Relaxed structures from a DFT study of an O vacancy near the interface of amorphous HfO2 on amorphous InGaZnO4

They can include metastable forms and reference structures, such as a clean host or a free molecule. Learned potentials proposed many of the starting structures, and made any amorphous part.

A reaction's end (Ga20H2Hf40In20O159Zn20), relaxed in r2SCAN:
261
Lattice="11 0 0 0 11 0 0 0 26.3517" pbc="T T T"
O 7.877 1.06 0.06
O 6.051 8.411 0.11
In 1.726 9.325 0.233
O 4.377 5.721 0.44
O 5.186 0.096 0.464
Ga 0.869 4.35 0.717
O 3.436 8.275 0.672
In 9.538 2.17 0.893
O 10.381 5.611 0.887
Zn 5.237 2.035 0.996
O 0.209 7.975 1.12
O 7.63 9.79 1.535
Zn 6.977 7.508 1.595
O 7.18 5.437 1.688
In 4.843 9.574 1.817
O 0.743 10.306 1.847
In 1.882 1.053 1.903
In 9.696 9.57 1.86
O 0.748 2.85 1.98
O 1.843 5.372 1.991
Zn 7.269 0.61 2.065
O 3.658 2.162 2.192
Ga 8.995 5.523 2.23
In 3.64 6.608 2.215
O 8.785 7.465 2.305
O 6.623 2.432 2.357
Ga 0.651 6.779 2.47
O 9.224 3.675 2.638
O 9.258 0.872 2.651
O 5.361 7.757 2.79
O 3.202 10.456 2.825
Zn 2.949 3.783 2.893
Zn 6.195 4.218 2.898
O 1.984 7.836 3.129
O 5.845 10.868 3.39
O 4.51 4.879 3.464
O 10.459 5.941 3.642
Ga 1.618 9.626 3.571
Zn 4.231 0.948 3.708
Zn 8.153 2.458 3.848
In 0.1 3.854 3.788
O 10.33 9.3 3.925
O 1.225 0.631 4.093
O 7.663 5.989 4.532
In 9.122 7.608 4.518
In 10.194 0.384 4.593
O 1.99 3.997 4.583
In 5.787 7.187 4.761
Ga 6.838 10.382 4.83
O 3.668 6.809 4.935
O 6.778 3.266 5.033
O 7.292 8.656 4.984
O 8.171 0.674 5.227
O 10.18 2.646 5.187
O 3.74 1.745 5.388
O 2.075 9.442 5.427
In 3.648 4.797 5.552
Ga 7.264 4.81 5.889
In 2.027 0.628 6.085
Zn 5.436 2.158 6.058
Ga 2.992 8.004 6.107
O 5.966 0.085 6.314
O 5.636 5.596 6.319
O 9.909 7.521 6.476
O 10.969 10.741 6.491
O 4.756 8.45 6.698
Zn 0.385 8.799 6.769
Ga 10.619 3.062 6.934
Ga 7.735 0.962 7.082
O 0.067 4.773 7.419
O 8.337 4.881 7.391
O 1.816 7.433 7.383
Ga 4.877 10.123 7.454
O 0.992 1.934 7.587
O 3.274 4.502 7.575
Ga 9.75 6.1 7.586
O 6.46 2.231 7.705
Zn 5.553 6.952 7.732
O 3.146 10.719 7.699
O 9.187 2.16 7.759
Zn 1.734 5.615 8.085
O 8.465 10.581 8.06
In 10.404 0.389 8.432
O 7.205 7.247 8.68
O 0.588 9.522 8.829
In 7.797 3.449 8.925
O 5.761 10.372 9.017
Zn 2.005 2.294 9.144
Ga 2.368 9.992 9.241
Ga 4.194 4.523 9.26
O 4.515 6.426 9.267
O 10.256 6.669 9.327
In 7.569 9.171 9.251
Zn 5.494 1.374 9.405
O 3.919 2.671 9.527
O 6.102 4.456 10.011
O 3.625 8.881 9.979
O 2.388 5.393 10.099
Ga 10.898 8.325 10.075
O 2.115 0.468 10.256
O 7.162 1.934 10.283
O 10.098 0.922 10.395
Ga 3.149 7.122 10.545
O 9.031 3.95 10.575
In 6.332 6.573 10.551
O 9.272 9.02 10.606
Ga 9.63 5.676 10.771
O 1.326 2.764 10.932
O 1.391 7.887 11.077
O 6.481 8.748 11.079
Ga 4.908 9.806 11.065
O 4.989 0.634 11.206
In 8.328 0.634 11.354
In 3.354 1.83 11.538
Zn 0.639 0.589 11.553
Ga 1.701 4.413 11.633
O 8.179 6.404 11.619
Zn 6.783 3.322 11.698
O -0.001 5.216 11.906
O 4.546 6.718 11.892
O 3.489 3.907 12.117
In 9.894 3.22 12.443
In 8.579 8.416 12.553
O 0.296 9.938 12.562
O 4.236 9.415 12.765
O 7.99 2.167 12.871
Ga 4.462 5.191 12.9
Ga 1.064 8.314 12.965
O 8.107 10.479 13.02
H 5.706 0.857 13.22
O 10.807 1.538 13.19
O 6.17 4.448 13.171
O 2.678 1.022 13.329
O 10.393 7.478 13.365
O 2.019 6.683 13.451
Zn 5.5 8.212 13.451
O 1.178 3.907 13.585
Zn 7.746 5.75 13.707
H 5.503 1.376 13.779
O 7.2 7.584 13.825
Zn 10.283 10.705 13.95
O 9.395 4.593 13.983
Hf 0.221 5.717 14.132
Zn 3.294 10.313 14.152
Hf 1.445 2.113 14.466
Hf 7.449 0.957 14.614
O 4.253 5.479 14.73
O 1.86 8.85 14.737
Hf 2.995 7.126 15.271
O 4.712 8.224 15.302
Hf 5.663 4.201 15.429
O 8.988 10.878 15.39
O 0.68 0.319 15.519
O 8.43 2.363 15.716
O 7.336 5.175 15.663
O 1.641 5.656 15.832
O 6.083 10.942 15.764
O 2.878 2.617 15.861
O 0.098 2.8 15.923
O 10.189 6.022 15.908
O 3.373 10.731 16.053
Hf 9.18 4.267 16.193
Hf 10.012 1.169 16.576
Hf 4.51 1.291 16.578
Hf 1.32 9.741 16.708
Hf 5.814 9.082 16.762
O 7.504 8.12 16.905
O 2.403 7.86 17.135
O 10.802 8.278 17.124
O 5.374 4.283 17.343
Hf 0.586 6.424 17.44
Hf 1.756 3.367 17.481
O 10.875 4.348 17.649
O 10.473 10.618 17.833
O 5.086 7.438 17.896
O 8.296 4.641 17.957
O 5.844 1.497 18.069
Hf 6.732 6.132 18.146
Hf 9.036 8.79 18.125
O 9.328 2.011 18.294
O 3.461 2.32 18.293
O 2.254 10.28 18.347
O 5.103 9.941 18.531
O 1.02 1.978 18.643
O 2.102 5.163 18.553
O 7.962 10.44 18.573
Hf 3.537 8.519 19.012
Hf 5.214 3.24 19.172
O 8.106 7.211 19.175
Hf 9.812 3.814 19.304
O 10.58 6.139 19.312
Hf 9.654 0.458 19.641
Hf 2.55 0.859 19.686
O 5.825 5.323 19.692
O 1.657 7.791 19.689
Hf 6.304 0.268 19.762
O 9.967 8.919 19.977
O 6.842 2.532 20.182
O 4.554 1.291 20.387
Hf 1.378 5.784 20.372
O 8.617 4.815 20.535
O 0.496 0.185 20.61
O 2.987 9.944 20.616
O 0.42 4.049 20.718
O 4.258 7.615 20.656
O 9.675 2.237 20.763
O 4.155 3.851 20.799
O 8.104 0.19 20.936
Hf 9.252 6.727 20.896
Hf 0.78 9.138 21.039
O 2.26 2.011 21.386
O 5.977 9.936 21.45
Hf 4.665 5.741 21.594
Hf 7.544 3.564 21.748
O 0.153 7.034 21.751
Hf 0.369 2.258 21.873
O 7.891 7.839 21.857
O 2.544 5.947 21.985
Hf 4.12 2.349 22.325
O 6.503 5.219 22.283
Hf 4.171 9.238 22.255
Hf 7.891 9.79 22.397
O 2.07 8.7 22.601
O 10.066 9.559 22.568
O 4.021 0.235 22.842
O 6.157 2.441 22.883
O 8.947 5.645 22.863
O 5.078 7.397 23.092
O 4.143 4.303 23.217
O 8.716 2.899 23.265
O 0.599 0.827 23.448
O 0.405 3.413 23.52
Hf 1.524 6.973 23.451
Hf 7.245 6.731 23.561
O 8.51 0.125 24.015
O 7.252 8.769 24.119
O 3.255 2.13 24.298
Hf 9.683 4.433 24.35
Hf 10.394 10.427 24.371
O 3.953 9.275 24.512
O 6.116 0.314 24.563
Hf 7.308 2 24.578
O 0.089 6.032 24.6
O 2.944 6.35 24.705
Hf 4.118 0.251 24.869
O 5.887 5.848 24.886
O 0.606 8.638 24.884
Hf 1.194 2.073 24.999
Hf 3.995 4.357 25.181
O 8.483 6.357 25.266
Hf 4.574 7.426 25.318
O 8.23 3.614 25.614
O 5.563 3.073 25.73
Hf 7.264 10.032 25.79
O 10.789 0.815 25.919
O 10.738 3.353 25.922
Hf 10.149 7.284 25.867
O 9.296 9.261 25.906
O 2.254 3.696 26.011
O 2.375 0.393 26.111
Zn 6.843 4.835 26.243

A reaction's end (Ga20H2Hf40In20O159Zn20), relaxed in r2SCAN:
261
Lattice="11 0 0 0 11 0 0 0 26.3517" pbc="T T T"
O 7.794 1.01 0.074
O 5.939 8.392 0.095
In 1.644 9.31 0.208
O 4.254 5.724 0.448
O 5.129 0.071 0.464
O 3.343 8.272 0.71
Ga 0.832 4.315 0.756
In 9.44 2.138 0.897
O 10.304 5.561 0.873
Zn 5.206 1.999 1.019
O 0.145 7.956 1.108
O 7.555 9.731 1.54
Zn 6.949 7.512 1.556
O 7.132 5.415 1.695
In 4.793 9.546 1.819
In 1.859 1.03 1.93
In 9.649 9.571 1.854
O 0.714 10.287 1.853
O 0.773 2.852 2.049
O 1.779 5.37 2.013
Zn 7.219 0.558 2.077
O 3.638 2.138 2.22
Ga 8.941 5.497 2.263
In 3.578 6.595 2.26
O 8.752 7.444 2.299
O 6.597 2.397 2.378
Ga 0.595 6.781 2.465
O 9.222 0.818 2.629
O 9.193 3.642 2.663
Zn 6.125 4.191 2.848
O 5.329 7.728 2.778
Zn 2.885 3.744 2.922
O 3.177 10.433 2.855
O 1.923 7.815 3.164
O 5.816 10.839 3.411
O 4.461 4.851 3.46
O 10.418 5.929 3.643
Ga 1.581 9.609 3.581
Zn 4.212 0.925 3.731
In 0.073 3.86 3.816
Zn 8.091 2.448 3.854
O 10.299 9.299 3.924
O 1.207 0.61 4.101
O 7.665 5.979 4.521
In 9.109 7.607 4.518
In 10.175 0.384 4.593
O 1.964 4.003 4.628
In 5.788 7.179 4.741
Ga 6.821 10.376 4.85
O 3.668 6.81 4.932
O 7.282 8.65 4.998
O 6.751 3.261 5.06
O 8.155 0.682 5.222
O 10.197 2.625 5.212
O 3.73 1.731 5.407
O 2.046 9.424 5.445
In 3.648 4.794 5.555
Ga 7.264 4.808 5.888
In 2.015 0.616 6.092
Zn 5.417 2.154 6.096
Ga 2.994 7.999 6.116
O 5.973 0.087 6.34
O 5.641 5.611 6.311
O 9.926 7.52 6.467
O 10.955 10.749 6.495
O 4.753 8.461 6.704
Zn 0.396 8.802 6.761
Ga 10.659 3.049 6.947
Ga 7.749 0.975 7.084
O 0.088 4.764 7.431
O 8.35 4.897 7.384
O 1.831 7.419 7.4
Ga 4.877 10.127 7.475
O 1.019 1.919 7.622
O 3.303 4.474 7.581
Ga 9.779 6.099 7.575
O 6.483 2.24 7.717
Zn 5.57 6.968 7.719
O 3.147 10.722 7.7
O 9.211 2.163 7.765
Zn 1.763 5.596 8.089
O 8.476 10.597 8.072
In 10.42 0.394 8.445
O 7.217 7.28 8.672
O 0.616 9.538 8.827
In 7.839 3.455 8.917
O 5.761 10.394 9.042
Zn 2.078 2.239 9.167
Ga 4.238 4.503 9.259
O 4.55 6.405 9.252
O 10.284 6.677 9.317
In 7.586 9.194 9.265
Ga 2.396 9.986 9.251
Zn 5.556 1.377 9.441
O 3.981 2.649 9.538
O 3.679 8.882 9.949
O 6.152 4.454 10.001
O 2.407 5.399 10.087
Ga 10.929 8.33 10.062
O 2.222 0.451 10.297
O 7.253 1.915 10.277
O 10.167 0.934 10.416
In 6.381 6.583 10.534
Ga 3.186 7.132 10.503
O 9.059 3.954 10.585
O 9.313 9.05 10.607
Ga 9.675 5.676 10.762
O 1.392 2.732 10.953
O 1.43 7.895 11.056
O 6.523 8.785 11.097
Ga 4.937 9.843 11.072
O 5.128 0.665 11.303
In 8.397 0.61 11.37
Zn 0.72 0.632 11.575
In 3.462 1.822 11.592
Ga 1.752 4.398 11.612
O 8.235 6.438 11.591
Zn 6.838 3.301 11.672
O 4.592 6.753 11.849
O 0.034 5.199 11.904
O 3.577 3.932 12.03
In 9.931 3.224 12.45
In 8.662 8.433 12.569
O 0.393 9.967 12.575
O 4.213 9.406 12.729
Ga 4.505 5.227 12.834
O 8.034 2.16 12.883
Ga 1.138 8.342 12.95
O 6.252 4.509 13.095
O 8.306 10.491 13.078
O 10.869 1.571 13.233
O 2.73 0.992 13.348
O 10.465 7.491 13.357
Zn 5.533 8.222 13.378
O 1.314 3.961 13.548
O 2.055 6.737 13.47
Zn 7.812 5.788 13.671
O 7.234 7.591 13.782
O 9.399 4.623 13.981
Hf 0.281 5.715 14.117
Zn 10.515 10.714 14.054
Zn 3.387 10.319 14.207
Hf 1.546 2.165 14.465
H 4.751 2.569 14.509
Hf 7.807 0.948 14.646
O 4.289 5.543 14.652
O 1.911 8.906 14.791
Hf 5.681 4.189 15.229
O 4.705 8.261 15.194
Hf 3.023 7.142 15.28
H 6.53 2.396 15.39
O 9.258 10.878 15.529
O 6.28 0.058 15.56
O 0.872 0.353 15.583
O 8.774 2.363 15.736
O 7.267 5.288 15.786
O 1.677 5.639 15.831
O 0.25 2.934 15.864
O 10.23 6.037 15.883
O 2.861 2.475 15.971
O 3.846 10.707 16.105
Hf 9.233 4.311 16.214
Hf 4.793 1.483 16.315
Hf 10.297 1.301 16.738
O 7.408 8.425 16.725
Hf 5.61 9.287 16.67
Hf 1.249 9.688 16.747
O 5.09 3.651 16.963
O 2.361 7.846 17.143
O 10.762 8.284 17.068
Hf 0.594 6.432 17.429
Hf 1.801 3.392 17.485
O 10.848 4.304 17.694
O 5.034 7.497 17.708
Hf 6.789 6.286 17.812
Hf 8.961 8.988 17.91
O 10.47 10.602 17.896
O 8.331 4.71 17.951
O 5.727 1.399 18.072
O 0.96 1.783 18.291
O 2.304 10.252 18.292
O 9.3 2.029 18.358
O 3.293 2.514 18.596
O 2.054 5.265 18.564
O 5.095 9.842 18.645
O 7.912 10.559 18.582
O 8.069 7.361 18.927
Hf 3.503 8.472 19.005
Hf 5.222 3.261 19.119
O 5.808 5.211 19.054
O 10.533 6.163 19.233
Hf 9.689 3.868 19.348
Hf 2.494 0.878 19.613
Hf 9.525 0.484 19.695
O 1.567 7.835 19.677
Hf 6.191 0.185 19.794
O 9.861 8.956 19.911
O 6.876 2.74 20.196
O 4.571 1.293 20.436
Hf 1.254 5.808 20.365
O 0.449 0.238 20.57
O 0.407 4.003 20.633
O 8.647 4.995 20.645
Hf 9.182 6.987 20.619
O 2.926 9.948 20.611
O 4.132 7.52 20.651
O 9.627 2.258 20.81
O 4.239 3.932 20.817
O 7.976 0.196 20.984
Hf 0.721 9.178 21.012
O 2.234 2.023 21.337
O 5.895 9.843 21.473
O 10.986 7.07 21.695
Hf 7.503 3.715 21.848
Hf 4.405 5.753 21.76
Hf 0.343 2.222 21.865
O 7.883 7.778 21.91
O 6.321 5.359 22.101
O 2.316 5.921 22.054
Hf 4.083 2.359 22.297
Hf 4.051 9.263 22.279
Hf 7.816 9.763 22.424
O 9.995 9.594 22.52
O 1.95 8.701 22.583
O 3.976 0.234 22.842
O 6.09 2.554 22.932
O 8.504 5.299 23.184
O 4.91 7.413 23.162
O 8.677 2.738 23.302
O 3.975 4.308 23.266
O 0.564 0.792 23.446
O 0.378 3.364 23.529
Hf 1.323 7.005 23.484
Hf 7.072 6.717 23.575
O 8.427 0.058 24.041
O 7.132 8.76 24.106
O 3.195 2.099 24.285
Hf 9.666 4.231 24.375
Hf 10.321 10.407 24.366
O 6.049 0.288 24.541
O 10.826 6.029 24.524
O 3.796 9.293 24.549
Hf 7.223 1.97 24.592
O 2.743 6.418 24.738
Hf 4.061 0.255 24.884
O 5.724 5.767 24.866
O 0.493 8.613 24.875
Hf 1.172 2.011 25.023
Hf 3.971 4.304 25.242
O 8.21 6.55 25.447
Hf 4.412 7.412 25.351
O 5.485 2.996 25.732
O 8.193 3.549 25.69
Hf 7.191 9.996 25.788
O 10.725 0.761 25.91
Hf 9.995 7.248 25.904
O 9.227 9.265 25.924
O 10.723 3.27 25.983
O 2.211 3.66 26.041
O 2.316 0.403 26.133
Zn 6.936 4.969 26.182

A reaction's end (Ga20H2Hf40In20O159Zn20), relaxed in r2SCAN:
261
Lattice="11 0 0 0 11 0 0 0 26.3517" pbc="T T T"
O 7.885 1.088 0.06
O 6.039 8.424 0.103
In 1.713 9.342 0.231
O 4.354 5.734 0.429
O 5.189 0.107 0.467
Ga 0.831 4.355 0.715
O 3.423 8.29 0.667
In 9.562 2.141 0.924
O 10.35 5.613 0.86
Zn 5.218 2.049 0.998
O 0.199 7.979 1.12
O 7.622 9.806 1.526
Zn 6.96 7.503 1.578
O 7.162 5.436 1.679
In 4.837 9.581 1.815
In 1.874 1.056 1.909
In 9.683 9.566 1.863
O 0.732 10.31 1.854
O 0.718 2.845 1.977
O 1.818 5.375 1.987
Zn 7.25 0.618 2.062
O 3.641 2.172 2.198
Ga 8.977 5.524 2.215
In 3.626 6.615 2.204
O 8.765 7.469 2.295
O 6.603 2.432 2.366
Ga 0.643 6.791 2.475
O 9.21 3.679 2.642
O 9.243 0.868 2.668
O 5.349 7.76 2.781
O 3.196 10.463 2.825
Zn 2.938 3.797 2.889
Zn 6.19 4.223 2.914
O 1.981 7.841 3.13
O 5.836 10.868 3.398
O 4.498 4.894 3.459
O 10.445 5.947 3.629
Ga 1.617 9.632 3.576
Zn 4.227 0.955 3.709
In 0.086 3.862 3.792
Zn 8.139 2.454 3.85
O 10.316 9.298 3.925
O 1.218 0.628 4.098
O 7.651 5.99 4.518
In 9.108 7.608 4.514
In 10.184 0.382 4.601
O 1.98 4.008 4.578
In 5.777 7.188 4.751
Ga 6.825 10.384 4.842
O 3.662 6.82 4.945
O 6.762 3.276 5.024
O 7.279 8.656 4.988
O 8.159 0.676 5.234
O 10.186 2.643 5.193
O 3.732 1.748 5.388
O 2.069 9.444 5.434
In 3.639 4.804 5.55
Ga 7.26 4.815 5.883
In 2.02 0.633 6.091
Zn 5.421 2.166 6.066
Ga 2.991 8.011 6.123
O 5.958 0.084 6.33
O 5.631 5.601 6.311
O 9.907 7.521 6.468
O 10.959 10.737 6.492
O 4.749 8.461 6.718
Zn 0.384 8.795 6.768
Ga 10.619 3.06 6.942
Ga 7.723 0.97 7.088
O 0.074 4.772 7.415
O 8.347 4.88 7.37
O 1.812 7.43 7.393
Ga 4.866 10.134 7.475
O 0.99 1.928 7.606
O 3.277 4.492 7.572
Ga 9.757 6.1 7.579
O 6.452 2.244 7.698
Zn 5.544 6.949 7.728
O 3.134 10.73 7.708
O 9.183 2.156 7.754
Zn 1.739 5.608 8.094
O 8.443 10.59 8.079
In 10.395 0.388 8.425
O 7.206 7.229 8.663
O 0.59 9.532 8.832
In 7.791 3.461 8.915
O 5.738 10.397 9.05
Zn 1.992 2.263 9.185
In 7.55 9.151 9.236
Ga 2.369 9.986 9.248
Ga 4.197 4.507 9.253
O 4.514 6.421 9.263
O 10.275 6.677 9.315
Zn 5.485 1.39 9.44
O 3.908 2.652 9.55
O 6.092 4.44 9.972
O 3.634 8.881 9.97
O 2.405 5.373 10.1
Ga 10.896 8.333 10.072
O 2.147 0.445 10.299
O 7.175 1.933 10.26
O 10.127 0.92 10.392
O 9.09 3.941 10.507
In 6.339 6.536 10.544
Ga 3.159 7.119 10.535
O 9.262 9.034 10.583
Ga 9.665 5.663 10.752
O 1.316 2.744 10.966
O 1.395 7.871 11.063
O 6.469 8.718 11.058
Ga 4.923 9.825 11.059
In 8.335 0.591 11.294
O 5.053 0.654 11.305
Zn 0.649 0.524 11.57
In 3.375 1.809 11.589
Ga 1.73 4.397 11.641
O 8.206 6.399 11.576
Zn 6.758 3.255 11.722
O 0.024 5.178 11.894
O 4.542 6.712 11.886
O 3.5 3.885 12.135
In 9.933 3.164 12.358
In 8.584 8.394 12.525
O 0.236 9.863 12.538
O 4.224 9.378 12.731
O 8.03 2.113 12.802
Ga 4.465 5.189 12.9
Ga 1.052 8.249 12.95
O 8.022 10.45 12.962
O 6.203 4.538 13.057
O 10.77 1.465 13.176
O 2.628 0.981 13.343
O 10.386 7.41 13.331
O 2.036 6.59 13.415
Zn 5.497 8.152 13.379
O 1.176 3.841 13.608
Zn 7.765 5.727 13.667
O 7.211 7.568 13.797
O 9.408 4.521 13.934
Zn 10.259 10.636 13.948
Hf 0.206 5.653 14.108
Zn 3.291 10.272 14.1
H 5.992 2.396 14.254
Hf 7.402 0.904 14.498
Hf 1.359 2.039 14.48
O 4.265 5.353 14.749
O 1.81 8.748 14.697
Hf 2.976 7.053 15.246
O 4.719 8.102 15.239
O 8.902 10.807 15.345
Hf 5.693 4.049 15.371
O 0.576 0.239 15.5
O 7.335 5.088 15.57
O 8.274 2.297 15.694
O 5.959 10.973 15.655
O 1.622 5.61 15.821
O 10.948 2.732 15.905
O 10.16 5.974 15.872
O 2.687 2.322 16.004
H 5.122 2.378 15.974
O 3.288 10.49 16.007
Hf 9.15 4.213 16.151
Hf 9.88 1.107 16.548
Hf 5.756 9.074 16.655
Hf 1.31 9.708 16.677
Hf 4.309 1.01 16.885
O 7.464 8.154 16.873
O 2.377 7.838 17.118
O 10.758 8.263 17.111
O 5.46 4.421 17.348
Hf 0.542 6.405 17.402
Hf 1.694 3.32 17.529
O 10.858 4.329 17.621
O 10.414 10.618 17.841
O 8.287 4.661 17.912
O 5.072 7.546 17.923
O 5.855 1.553 18.129
Hf 6.676 6.141 18.109
Hf 8.991 8.807 18.113
O 9.278 2.017 18.268
O 4.946 10.146 18.297
O 2.22 10.404 18.302
O 3.429 2.319 18.386
O 2.076 5.15 18.548
O 7.918 10.461 18.602
O 0.952 2.027 18.768
Hf 3.498 8.576 18.99
Hf 5.218 3.308 19.138
O 8.09 7.225 19.142
Hf 9.78 3.829 19.274
O 10.565 6.147 19.277
Hf 9.643 0.488 19.638
O 5.796 5.398 19.696
O 1.637 7.834 19.669
Hf 6.317 0.375 19.796
Hf 2.494 0.879 19.788
O 9.928 8.917 19.977
O 6.813 2.584 20.217
Hf 1.357 5.807 20.346
O 4.529 1.296 20.439
O 8.572 4.843 20.48
O 0.472 0.188 20.634
O 4.234 7.671 20.63
O 2.971 9.971 20.594
O 9.652 2.276 20.738
O 0.367 4.106 20.743
O 4.157 3.879 20.786
Hf 9.223 6.744 20.848
O 8.101 0.243 20.959
Hf 0.727 9.139 21.046
O 2.224 2.067 21.448
O 5.968 9.953 21.416
Hf 4.645 5.778 21.572
O 0.123 7.053 21.731
Hf 7.566 3.621 21.776
Hf 0.319 2.327 21.897
O 7.888 7.845 21.856
O 2.527 5.977 21.959
Hf 4.159 9.259 22.245
Hf 4.122 2.387 22.324
O 6.471 5.248 22.275
Hf 7.879 9.799 22.386
O 2.054 8.719 22.586
O 10.05 9.566 22.569
O 4.006 0.256 22.844
O 8.895 5.585 22.83
O 6.168 2.489 22.902
O 5.055 7.423 23.072
O 8.767 2.875 23.248
O 4.12 4.332 23.207
Hf 1.51 6.988 23.433
O 0.559 0.863 23.451
O 0.416 3.458 23.542
Hf 7.225 6.743 23.553
O 8.497 0.133 24.014
O 7.22 8.795 24.102
O 3.252 2.158 24.309
Hf 9.665 4.456 24.352
Hf 10.382 10.441 24.372
O 3.943 9.296 24.506
O 6.108 0.344 24.566
Hf 7.333 2.009 24.561
O 0.069 6.056 24.578
O 2.923 6.372 24.694
Hf 4.113 0.273 24.867
O 5.869 5.879 24.879
O 0.597 8.659 24.88
Hf 1.183 2.083 25.002
Hf 3.959 4.369 25.171
O 8.481 6.401 25.224
Hf 4.555 7.446 25.308
O 8.171 3.668 25.549
O 5.524 3.109 25.754
Hf 7.251 10.049 25.784
O 10.798 0.801 25.932
O 10.695 3.338 25.926
Hf 10.14 7.304 25.856
O 9.282 9.274 25.899
O 2.216 3.718 26.008
O 2.375 0.409 26.115
Zn 6.765 4.819 26.25
